Relaxed crystal structures

Sc2O3 (Ia-3), relaxed in HSE06:
{"group": "Ia-3", "cell": {"a": 9.826}, "sites": [["Sc", "24d", 0.286, 0, 0.25], ["Sc", "8a", 0, 0, 0], ["O", "48e", 0.0956, 0.1412, 0.6314]]}

ScIn3O6 (Ia-3), relaxed in HSE06:
{"group": "Ia-3", "cell": {"a": 10.075}, "sites": [["In", "24d", 0.2849, 0, 0.25], ["Sc", "8a", 0, 0, 0], ["O", "48e", 0.092, 0.1375, 0.6319]]}

In3GaO6 (Ia-3), relaxed in HSE06:
{"group": "Ia-3", "cell": {"a": 9.92}, "sites": [["In", "24d", 0.2865, 0, 0.25], ["Ga", "8a", 0, 0, 0], ["O", "48e", 0.0873, 0.1332, 0.6293]]}

In2O3 (Ia-3), relaxed in HSE06:
{"group": "Ia-3", "cell": {"a": 10.141}, "sites": [["In", "24d", 0.2839, 0, 0.25], ["In", "8a", 0, 0, 0], ["O", "48e", 0.0955, 0.14, 0.6322]]}

LuIn3O6 (Ia-3), relaxed in HSE06:
{"group": "Ia-3", "cell": {"a": 10.219}, "sites": [["In", "24d", 0.2831, 0, 0.25], ["Lu", "8a", 0, 0, 0], ["O", "48e", 0.0968, 0.142, 0.6335]]}

Ga2O3 (Ia-3), relaxed in HSE06:
{"group": "Ia-3", "cell": {"a": 9.261}, "sites": [["Ga", "24d", 0.286, 0, 0.25], ["Ga", "8a", 0, 0, 0], ["O", "48e", 0.0921, 0.1392, 0.635]]}

Sc3InO6 (Ia-3), relaxed in HSE06:
{"group": "Ia-3", "cell": {"a": 9.91}, "sites": [["Sc", "24d", 0.284, 0, 0.25], ["In", "8a", 0, 0, 0], ["O", "48e", 0.0987, 0.1444, 0.6322]]}

Sc3InO6 (Pcca), relaxed in HSE06:
{"group": "Pcca", "cell": {"a": 9.903, "b": 9.914, "c": 9.907}, "sites": [["In", "4a", 0, 0, 0], ["In", "4d", 0.25, 0, 0.2828], ["Sc", "4b", 0, 0.5, 0], ["Sc", "4e", 0.25, 0.5, 0.2142], ["Sc", "4c", 0, 0.2886, 0.25], ["Sc", "4c", 0, 0.7802, 0.25], ["Sc", "8f", 0.2851, 0.2543, -0.0004], ["O", "8f", 0.0958, 0.629, 0.1408], ["O", "8f", 0.6309, 0.1477, 0.0972], ["O", "8f", 0.1429, 0.1033, 0.6297], ["O", "8f", 0.5945, 0.1362, 0.6424], ["O", "8f", 0.1318, 0.6396, 0.5962], ["O", "8f", 0.6406, 0.5936, 0.1313]]}

Sc3InO6 (Ibca), relaxed in HSE06:
{"group": "Ibca", "cell": {"a": 9.908, "b": 9.926, "c": 9.907}, "sites": [["Sc", "8a", 0, 0, 0], ["In", "8c", 0.2839, 0, 0.25], ["Sc", "8d", 0.25, 0.2848, 0], ["Sc", "8e", 0, 0.25, 0.2867], ["O", "16f", 0.0947, 0.1433, 0.6305], ["O", "16f", 0.6289, 0.0974, 0.1393], ["O", "16f", 0.1389, 0.6339, 0.0912]]}

Sc3InO6 (R-3), relaxed in HSE06:
{"group": "R-3", "cell": {"a": 8.952, "c": 10.576}, "sites": [["Sc", "18f", 0.0396, 0.2654, 0.2092], ["In", "3a", 0, 0, 0], ["In", "3b", 0, 0, 0.5], ["O", "18f", 0.0226, 0.2198, 0.3995], ["O", "18f", 0.0274, 0.1895, 0.8667]]}
